Relaxed structures from a DFT study of a free-standing (10-10) film of 12 cation layers cut from α (corundum, R-3c) Al2O3; indexed on a 4.8 × 4.8 × 13.0 Å cell, at -2% biaxial strain, bare

They can include metastable forms, forms that only their symmetry keeps from distorting, and reference structures, such as a clean host or a free molecule. Many lattices were held, and may come from another functional. Learned potentials proposed many of the starting structures, and made any amorphous part.

A bulk crystal (Al2O3), relaxed in r2SCAN+rVV10 with the lattice of the film's plane held:
{"group": "C2/c", "cell": {"a": 8.328, "b": 4.655, "c": 5.055, "beta": 123.1}, "sites": [["Al", "8f", 0.1038, 0.2488, 0.0571], ["O", "4e", 0, 0.0576, 0.25], ["O", "8f", 0.1531, 0.4034, 0.7515]]}

A film (48 Al and 72 O atoms), relaxed in r2SCAN+rVV10:
120
Lattice="4.6546 0 0 0 12.7039 0 0 0 31.3" pbc="T T F"
O 2.721 12.384 7.015
O 1.967 5.912 7.289
O 3.275 2.871 7.774
O 1.831 9.257 7.785
Al 2.465 1.156 7.866
Al 2.578 10.943 7.937
Al 2.385 7.473 7.964
Al 2.422 4.432 8.111
O 0.752 1.137 8.3
O 4.067 7.757 8.423
O 4.159 10.67 8.663
Al 0.441 9.184 8.971
Al 4.533 2.484 9.172
O 1.304 3.625 9.313
O 3.31 5.234 9.435
O 1.75 11.502 9.446
O 3.282 1.006 9.51
Al 0.167 12.441 9.479
O 1.527 7.434 9.567
Al 4.592 6.445 9.691
O 0.812 0.952 10.836
O 3.683 3.112 10.805
Al 2.308 4.479 10.814
O 1.029 9.511 10.803
Al 2.406 1.732 10.961
O 3.877 7.41 11.002
Al 2.34 10.918 11.005
O 0.738 5.379 11.073
Al 2.26 8.101 11.08
O 4.001 11.607 11.075
O 1.589 3.114 12.095
O 3.051 9.499 12.147
Al 4.62 3.937 12.24
Al 0.05 0.201 12.303
O 3.202 5.215 12.325
Al 0.034 10.292 12.302
Al 4.621 6.525 12.382
O 1.451 11.593 12.391
O 3.083 1.012 12.464
O 1.573 7.382 12.538
O 0.704 5.223 13.6
O 3.952 11.583 13.606
O 0.922 1.018 13.71
Al 2.312 2.335 13.66
Al 2.319 6.035 13.742
Al 2.335 8.66 13.738
O 3.942 3.127 13.79
O 3.736 7.356 13.757
O 0.714 9.48 13.818
Al 2.353 12.426 13.767
O 3.053 0.997 14.993
O 1.602 7.344 15.015
Al 0.013 1.817 15.099
O 1.438 3.125 15.082
Al 0.005 4.408 15.075
Al 4.645 8.166 15.134
O 3.22 9.481 15.11
Al 4.65 10.774 15.089
O 3.042 5.234 15.232
O 1.615 11.596 15.241
O 3.951 3.109 16.359
O 0.705 9.465 16.376
Al 2.336 0.188 16.484
Al 2.33 3.929 16.507
O 0.898 5.217 16.498
Al 2.321 6.527 16.489
Al 2.324 10.291 16.526
O 3.756 11.577 16.505
O 0.724 1.006 16.592
O 3.93 7.353 16.608
O 3.048 5.215 17.789
O 1.609 11.571 17.796
O 3.249 0.991 17.864
Al 0.022 2.303 17.853
Al 0.016 6.023 17.891
O 1.408 7.339 17.87
Al 4.634 8.653 17.869
Al 4.641 12.379 17.893
O 1.639 3.117 17.995
O 3.017 9.471 18.005
O 0.755 0.973 19.088
O 3.901 7.323 19.095
Al 2.37 1.81 19.244
O 3.799 3.122 19.276
Al 2.379 4.403 19.322
Al 2.286 8.16 19.25
O 0.858 9.473 19.285
Al 2.278 10.755 19.33
O 0.745 5.216 19.459
O 3.912 11.57 19.462
O 1.631 3.004 20.523
O 3.025 9.356 20.53
Al 0.067 0.234 20.554
Al 4.591 6.582 20.556
O 3.124 0.967 20.679
Al 0.052 3.881 20.749
O 1.533 7.316 20.685
O 3.324 5.235 20.763
Al 4.604 10.235 20.755
O 1.332 11.589 20.766
O 0.909 0.971 22.018
Al 2.453 2.044 21.953
O 3.748 7.32 22.019
Al 2.204 8.396 21.958
O 3.735 3.223 22.179
O 0.922 9.577 22.184
O 1.095 4.731 22.27
O 3.56 11.082 22.276
Al 2.521 5.797 22.43
Al 2.134 12.149 22.434
O 3.047 0.832 23.267
O 1.609 7.182 23.269
Al 0.006 3.983 23.492
Al 4.649 10.335 23.496
Al 0.117 0.952 23.651
Al 4.538 7.301 23.653
O 3.785 5.545 23.826
O 0.87 11.9 23.828
O 0.554 2.532 24.283
O 4.1 8.882 24.285

A film (48 Al and 72 O atoms), relaxed in r2SCAN+rVV10:
120
Lattice="4.6546 0 0 0 12.7039 0 0 0 31" pbc="T T F"
O 1.775 5.817 7.011
O 2.88 12.169 7.011
O 3.197 2.801 7.469
O 1.459 9.153 7.469
Al 2.444 1.045 7.646
Al 2.211 7.397 7.646
Al 2.322 4.365 7.803
Al 2.334 10.717 7.802
O 0.72 1.165 8.031
O 3.936 7.517 8.031
Al 4.461 2.552 8.864
Al 0.195 8.904 8.864
O 1.233 3.618 9.024
O 3.423 9.97 9.024
O 3.249 5.124 9.115
O 1.407 11.476 9.115
O 3.236 1.026 9.279
Al 4.53 6.304 9.343
O 1.42 7.378 9.279
Al 0.126 12.656 9.343
O 3.659 3.112 10.533
Al 2.277 4.466 10.546
O 0.996 9.463 10.533
Al 2.378 10.818 10.546
O 0.796 1.03 10.617
O 3.859 7.382 10.617
Al 2.394 1.764 10.743
Al 2.262 8.116 10.743
O 0.698 5.345 10.772
O 3.958 11.697 10.772
O 1.585 3.131 11.838
O 3.071 9.483 11.838
Al 4.605 3.945 11.972
O 3.186 5.226 12.018
Al 0.05 10.297 11.972
O 1.47 11.578 12.018
Al 0.043 0.188 12.052
Al 4.613 6.54 12.052
O 3.082 1.025 12.207
O 1.574 7.377 12.207
O 0.691 5.231 13.298
O 3.964 11.583 13.298
O 0.921 1.009 13.433
Al 2.314 2.323 13.406
Al 2.308 6.047 13.438
O 3.735 7.361 13.433
Al 2.342 8.675 13.407
Al 2.347 12.399 13.438
O 3.937 3.132 13.508
O 0.719 9.484 13.508
O 3.053 0.994 14.7
O 1.603 7.346 14.7
Al 0.009 1.816 14.817
O 1.432 3.128 14.799
Al 0.001 4.415 14.782
Al 4.647 8.168 14.817
O 3.223 9.48 14.799
Al 0 10.767 14.782
O 3.036 5.238 14.93
O 1.62 11.59 14.93
O 3.948 3.112 16.069
O 0.708 9.464 16.069
Al 2.336 0.182 16.182
Al 2.328 3.935 16.217
O 0.897 5.222 16.2
Al 2.32 6.534 16.182
Al 2.328 10.287 16.217
O 3.759 11.574 16.2
O 0.725 1.004 16.299
O 3.931 7.356 16.299
O 3.047 5.218 17.491
O 1.609 11.57 17.491
O 3.248 0.989 17.566
Al 0.021 2.303 17.561
Al 0.015 6.026 17.592
O 1.407 7.341 17.566
Al 4.635 8.655 17.561
Al 4.64 12.378 17.592
O 1.638 3.119 17.701
O 3.018 9.471 17.701
O 0.755 0.973 18.791
O 3.901 7.325 18.792
Al 2.37 1.81 18.947
Al 2.286 8.162 18.947
O 3.798 3.123 18.981
Al 2.378 4.404 19.026
O 0.858 9.475 18.981
Al 2.277 10.756 19.026
O 0.744 5.218 19.161
O 3.911 11.57 19.161
O 1.631 3.004 20.227
O 3.025 9.356 20.227
Al 0.067 0.233 20.256
Al 4.589 6.585 20.256
O 3.124 0.967 20.381
O 1.532 7.319 20.381
Al 0.052 3.883 20.454
O 3.324 5.237 20.466
Al 4.604 10.235 20.454
O 1.332 11.589 20.466
O 0.908 0.97 21.721
Al 2.453 2.044 21.656
O 3.748 7.322 21.721
Al 2.203 8.396 21.655
O 3.734 3.225 21.884
O 0.922 9.577 21.883
O 1.096 4.73 21.976
O 3.56 11.081 21.976
Al 2.522 5.797 22.135
Al 2.134 12.149 22.135
O 3.047 0.831 22.967
O 1.609 7.183 22.967
Al 0.006 3.983 23.197
Al 4.65 10.335 23.197
Al 0.117 0.952 23.354
Al 4.539 7.303 23.354
O 3.786 5.547 23.53
O 0.87 11.899 23.53
O 0.552 2.531 23.989
O 4.104 8.883 23.989

A film (48 Al and 72 O atoms), relaxed in r2SCAN+rVV10:
120
Lattice="4.6546 0 0 0 12.7039 0 0 0 31.2" pbc="T T F"
O 2.835 2.669 6.988
O 1.818 9.019 6.988
O 1.409 5.664 7.505
O 3.245 12.017 7.503
Al 2.445 1.059 7.604
Al 2.208 7.41 7.604
Al 2.308 4.109 7.8
Al 2.346 10.461 7.797
O 0.711 1.037 7.958
O 3.943 7.386 7.96
O 3.427 4.902 8.94
Al 0.15 6.026 8.933
O 1.228 11.254 8.937
Al 4.504 12.38 8.93
O 3.241 1.15 9.223
O 1.508 3.305 9.238
O 1.414 7.5 9.224
O 3.148 9.657 9.234
Al 0.093 2.222 9.277
Al 4.56 8.572 9.276
O 0.791 1.022 10.485
Al 2.423 4.457 10.496
O 3.864 7.373 10.487
Al 2.232 10.808 10.491
O 3.79 3.094 10.62
O 0.819 5.343 10.609
O 0.866 9.444 10.617
O 3.835 11.694 10.604
Al 2.378 1.837 10.675
Al 2.275 8.185 10.677
O 1.649 3.143 11.835
O 3.006 9.492 11.832
Al 0.001 0.191 11.896
O 3.269 5.245 11.931
Al 4.653 6.541 11.9
O 1.385 11.597 11.923
Al 0.036 3.952 11.973
Al 4.617 10.303 11.965
O 3.056 1.014 12.116
O 1.599 7.364 12.121
O 0.736 5.226 13.216
O 3.918 11.576 13.206
O 0.897 1.005 13.331
O 3.758 7.353 13.336
Al 2.305 12.409 13.342
Al 2.335 2.314 13.355
Al 2.35 6.055 13.356
Al 2.319 8.661 13.353
O 3.957 3.136 13.467
O 0.697 9.483 13.459
O 3.046 0.994 14.612
O 1.612 7.342 14.628
Al 0.012 1.817 14.732
O 1.444 3.125 14.741
Al 0.019 4.42 14.726
Al 4.643 8.157 14.736
O 3.212 9.469 14.734
Al 4.639 10.762 14.708
O 1.604 11.591 14.845
O 3.051 5.243 14.861
O 3.951 3.115 16.002
O 0.703 9.456 15.993
Al 2.333 0.181 16.09
O 0.904 5.225 16.142
Al 2.321 6.53 16.123
Al 2.32 10.276 16.142
O 3.749 11.574 16.115
O 0.722 1 16.21
Al 2.337 3.938 16.156
O 3.934 7.347 16.232
O 3.049 5.219 17.436
O 1.608 11.57 17.409
O 3.244 0.991 17.469
Al 0.013 2.312 17.487
O 1.41 7.329 17.514
Al 4.627 8.624 17.461
Al 4.642 12.391 17.488
O 1.627 3.125 17.629
Al 0.023 6.013 17.567
O 3.027 9.468 17.622
O 0.754 0.965 18.688
Al 2.362 1.822 18.845
O 3.901 7.335 18.762
O 0.874 9.456 18.838
O 3.783 3.131 18.905
Al 2.278 8.145 18.923
Al 2.291 10.758 18.926
Al 2.367 4.409 18.986
O 0.743 5.232 19.131
O 3.929 11.552 19.079
Al 0.067 0.246 20.146
O 3.105 0.935 20.226
O 1.591 2.967 20.155
O 2.98 9.444 20.153
Al 4.641 10.132 20.223
Al 4.578 6.614 20.266
Al 0.022 3.867 20.414
O 3.302 5.234 20.422
O 1.517 7.393 20.39
O 1.297 11.539 20.424
Al 2.391 1.902 21.537
O 0.801 0.912 21.66
O 3.701 7.341 21.716
Al 2.161 8.609 21.747
O 3.674 3.112 21.793
O 0.578 9.549 21.781
O 1.026 4.721 21.915
Al 2.451 5.862 22.055
Al 1.886 11.867 22.256
O 2.825 10.382 22.563
O 2.916 0.591 22.804
O 1.577 7.21 22.926
Al 4.562 3.914 23.117
Al 4.598 0.874 23.264
Al 4.404 10.108 23.291
Al 4.518 7.191 23.36
O 0.497 11.794 23.442
O 3.709 5.476 23.452
O 0.362 2.435 23.939
O 4.262 8.666 24.212

A film (48 Al and 72 O atoms), relaxed in r2SCAN+rVV10:
120
Lattice="4.6546 0 0 0 12.7039 0 0 0 30.9" pbc="T T F"
O 2.833 2.665 6.986
O 1.822 9.017 6.987
O 1.412 5.662 7.507
O 3.244 12.014 7.507
Al 2.445 1.056 7.604
Al 2.212 7.408 7.605
Al 2.31 4.106 7.799
Al 2.346 10.457 7.799
O 0.71 1.033 7.959
O 3.946 7.385 7.959
O 3.43 4.898 8.939
Al 0.153 6.024 8.931
O 1.226 11.25 8.939
Al 4.503 12.376 8.931
O 3.241 1.148 9.223
O 1.509 3.302 9.237
O 1.415 7.5 9.223
O 3.147 9.654 9.237
Al 0.095 2.218 9.278
Al 4.561 8.57 9.278
O 0.792 1.019 10.487
Al 2.425 4.454 10.494
O 3.864 7.371 10.487
Al 2.231 10.806 10.494
O 3.791 3.09 10.621
O 0.822 5.34 10.607
O 0.865 9.442 10.621
O 3.835 11.692 10.607
Al 2.38 1.833 10.677
Al 2.276 8.185 10.677
O 1.651 3.138 11.835
O 3.006 9.49 11.835
Al 0.002 0.188 11.899
O 3.272 5.243 11.928
Al 0 6.54 11.899
O 1.385 11.595 11.928
Al 0.039 3.949 11.97
Al 4.618 10.301 11.971
O 3.056 1.011 12.12
O 1.6 7.362 12.12
O 0.739 5.222 13.211
O 3.918 11.574 13.211
O 0.897 1 13.335
Al 2.352 6.053 13.349
O 3.759 7.352 13.335
Al 2.305 12.405 13.349
Al 2.337 2.309 13.356
Al 2.32 8.66 13.356
O 3.96 3.131 13.466
O 0.697 9.483 13.466
O 3.045 0.99 14.622
O 1.612 7.341 14.622
Al 0.013 1.808 14.739
O 1.447 3.117 14.74
Al 0.021 4.412 14.717
Al 4.643 8.16 14.739
O 3.21 9.469 14.74
Al 4.635 10.764 14.717
O 3.055 5.238 14.852
O 1.601 11.59 14.851
O 3.958 3.107 16.004
O 0.699 9.459 16.004
Al 2.331 0.176 16.105
Al 2.341 3.928 16.148
O 0.91 5.22 16.126
Al 2.326 6.528 16.105
Al 2.316 10.28 16.148
O 3.747 11.572 16.126
O 0.722 0.995 16.224
O 3.936 7.347 16.224
O 3.054 5.211 17.417
O 1.603 11.563 17.417
O 3.246 0.982 17.491
Al 0.025 2.296 17.489
Al 0.022 6.021 17.519
O 1.411 7.334 17.491
Al 4.633 8.648 17.489
Al 4.636 12.373 17.519
O 1.642 3.113 17.63
O 3.015 9.465 17.63
O 0.755 0.966 18.717
O 3.903 7.318 18.717
Al 2.372 1.803 18.873
O 3.801 3.115 18.909
Al 2.286 8.154 18.873
O 0.857 9.467 18.909
Al 2.382 4.397 18.953
Al 2.275 10.749 18.953
O 0.748 5.211 19.087
O 3.91 11.563 19.087
Al 0.067 0.226 20.182
O 1.633 2.997 20.154
Al 4.59 6.578 20.182
O 3.025 9.349 20.154
O 3.124 0.958 20.307
O 1.534 7.31 20.307
Al 0.055 3.876 20.38
O 3.327 5.23 20.392
Al 4.603 10.227 20.38
O 1.331 11.582 20.392
O 0.909 0.963 21.646
Al 2.455 2.037 21.581
O 3.749 7.315 21.646
Al 2.203 8.389 21.581
O 3.737 3.217 21.808
O 0.921 9.569 21.808
O 1.098 4.723 21.901
O 3.56 11.074 21.902
Al 2.523 5.79 22.06
Al 2.135 12.142 22.06
O 3.048 0.824 22.893
O 1.61 7.176 22.893
Al 0.008 3.976 23.122
Al 4.651 10.328 23.122
Al 0.118 0.944 23.279
Al 4.54 7.296 23.279
O 3.787 5.54 23.455
O 0.871 11.892 23.455
O 0.553 2.523 23.914
O 4.105 8.875 23.914

A film (48 Al and 72 O atoms), relaxed in r2SCAN+rVV10:
120
Lattice="4.6546 0 0 0 12.7039 0 0 0 31.2" pbc="T T F"
O 1.925 8.861 7.005
O 2.621 2.616 7.25
O 1.321 5.647 7.784
Al 2.174 7.34 7.802
O 2.84 11.945 7.824
Al 2.27 1.027 7.911
Al 2.088 10.289 7.932
Al 2.199 4.09 8.089
O 3.892 7.459 8.209
O 0.569 0.811 8.302
O 0.488 10.585 8.62
Al 4.245 12.116 9.022
O 3.34 4.933 9.207
Al 0.041 6.147 9.229
O 1.349 7.588 9.412
Al 4.556 8.846 9.364
O 3.146 1.092 9.501
O 1.438 3.226 9.522
O 2.904 9.691 9.534
Al 0.04 2.082 9.604
Al 2.382 4.458 10.747
O 3.867 7.422 10.7
O 0.787 1.028 10.843
O 3.753 3.079 10.878
O 0.788 5.359 10.856
Al 2.25 8.171 10.855
O 0.86 9.52 10.924
O 3.853 11.673 10.86
Al 2.347 1.845 10.963
Al 2.336 10.703 10.985
O 1.632 3.164 12.122
Al 4.634 6.574 12.126
O 3.04 9.476 12.144
Al 4.652 0.194 12.191
Al 0.011 3.964 12.222
O 3.252 5.259 12.174
O 1.403 11.6 12.245
Al 0.002 10.286 12.304
O 3.049 1.012 12.407
O 1.593 7.385 12.357
O 0.72 5.237 13.472
O 3.922 11.575 13.492
O 0.892 1.005 13.633
Al 2.324 2.328 13.63
Al 2.338 6.047 13.6
O 3.753 7.354 13.601
Al 2.322 8.635 13.633
O 3.948 3.142 13.737
Al 2.311 12.434 13.658
O 0.712 9.48 13.769
O 3.042 0.996 14.912
O 1.606 7.339 14.886
Al 0.007 1.82 15.023
O 1.437 3.127 15.018
Al 0.015 4.425 14.978
Al 4.639 8.155 15.016
O 3.211 9.469 15.018
Al 4.637 10.765 15.016
O 3.045 5.243 15.118
O 1.602 11.593 15.141
O 3.951 3.113 16.282
O 0.698 9.46 16.289
Al 2.325 0.182 16.397
Al 2.334 3.932 16.424
O 0.903 5.225 16.398
Al 2.32 6.528 16.374
Al 2.315 10.28 16.43
O 3.745 11.575 16.412
O 0.716 1.002 16.509
O 3.93 7.349 16.499
O 3.048 5.215 17.692
O 1.6 11.567 17.702
O 3.242 0.987 17.777
Al 0.019 2.303 17.769
Al 0.016 6.023 17.794
O 1.407 7.337 17.766
Al 4.629 8.649 17.77
Al 4.633 12.379 17.805
O 1.637 3.119 17.91
O 3.013 9.468 17.911
O 0.75 0.971 19.002
O 3.899 7.32 18.995
Al 2.366 1.808 19.157
O 3.795 3.12 19.19
Al 2.377 4.401 19.23
Al 2.282 8.156 19.151
O 0.854 9.469 19.19
Al 2.272 10.751 19.237
O 0.743 5.215 19.364
O 3.906 11.566 19.37
O 1.628 3.001 20.436
O 3.021 9.351 20.434
Al 0.063 0.23 20.465
Al 4.587 6.581 20.46
O 3.12 0.963 20.592
O 1.53 7.313 20.587
Al 0.049 3.879 20.66
O 3.322 5.234 20.671
Al 4.6 10.23 20.661
O 1.327 11.585 20.674
O 0.905 0.966 21.929
Al 2.45 2.041 21.865
O 3.746 7.318 21.925
Al 2.2 8.391 21.862
O 3.732 3.222 22.091
O 0.918 9.571 22.09
O 1.094 4.726 22.182
O 3.556 11.078 22.183
Al 2.521 5.792 22.341
Al 2.131 12.145 22.343
O 3.044 0.828 23.178
O 1.607 7.179 23.174
Al 0.005 3.979 23.403
Al 4.647 10.33 23.404
Al 0.114 0.947 23.562
Al 4.537 7.299 23.559
O 3.784 5.543 23.735
O 0.867 11.894 23.737
O 0.551 2.527 24.195
O 4.101 8.877 24.195
